Relaxed surfaces of DyLuCu2O4 (R-3m)

Miller indices refer to the conventional cell with roughly a = 3.5 Å, c = 34.3 Å. A slab's termination, or an adsorbate's site, needn't be the most stable one. Unless it was free, the lattice is the bulk crystal's, which may come from another functional.

A (10-14) slab (8 Cu, 4 Dy, 4 Lu and 16 O atoms), relaxed in r2SCAN+rVV10:
32
Lattice="3.4837 0 0 0 12.1067 0 0 0 25.1024" pbc="T T F"
O 0 7.683 7.828
O 0 1.711 7.99
Cu 0 6.001 8.439
Dy 1.742 8.829 8.408
Cu 0 12.084 8.443
Lu 1.742 2.807 8.553
O 0 10.315 8.805
O 0 4.26 8.924
O 1.742 8.829 10.59
O 1.742 2.809 10.683
Lu 0 4.187 11.13
Dy 0 10.246 11.073
Cu 1.742 7.127 11.227
Cu 1.742 1.096 11.292
O 1.742 5.399 11.789
O 1.742 11.471 11.805
O 0 3.7 13.314
O 0 9.735 13.298
Cu 0 8.004 13.811
Cu 0 1.973 13.876
Lu 1.742 4.912 13.972
Dy 1.742 10.96 14.03
O 0 6.29 14.419
O 0 0.27 14.512
O 1.742 4.839 16.179
O 1.742 10.891 16.298
Lu 0 6.292 16.549
Dy 0 0.27 16.695
Cu 1.742 3.098 16.664
Cu 1.742 9.122 16.66
O 1.742 7.388 17.113
O 1.742 1.417 17.274

A (10-14) slab (12 Cu, 6 Dy, 6 Lu and 24 O atoms), relaxed in r2SCAN+rVV10 with the first 16 atoms held:
48
Lattice="3.4837 0 0 0 12.1067 0 0 0 30.7935" pbc="T T F"
O 0 3.764 13.361
O 0 9.778 13.375
Cu 0 2.043 13.967
Lu 1.742 5.051 13.974
Cu 0 8.059 13.981
Dy 1.742 11.104 13.974
O 0 0.324 14.573
O 0 6.338 14.587
O 1.742 4.766 16.207
O 1.742 10.78 16.221
Dy 0 0 16.82
Cu 1.742 3.046 16.813
Lu 0 6.053 16.82
Cu 1.742 9.061 16.826
O 1.742 1.327 17.418
O 1.742 7.34 17.432
O 0 7.684 7.828
O 0 1.714 8.002
Dy 1.742 8.841 8.387
Cu 0 6.006 8.461
Cu 0 12.088 8.475
Lu 1.742 2.818 8.554
O 0 10.314 8.834
O 0 4.264 8.953
O 1.742 8.778 10.568
O 1.742 2.78 10.684
Dy 0 10.15 11.101
Cu 1.742 1.047 11.223
Lu 0 4.132 11.166
Cu 1.742 7.073 11.169
O 1.742 11.425 11.739
O 1.742 5.373 11.78
O 0 5.731 19.013
O 0 11.785 19.055
Cu 0 4.032 19.625
Lu 1.742 6.972 19.628
Cu 0 10.057 19.57
Dy 1.742 0.954 19.692
O 0 8.325 20.109
O 0 2.326 20.225
O 1.742 6.84 21.84
O 1.742 0.79 21.959
Lu 0 8.286 22.24
Cu 1.742 5.098 22.332
Cu 1.742 11.123 22.318
Dy 0 2.263 22.407
O 1.742 9.391 22.791
O 1.742 3.42 22.966
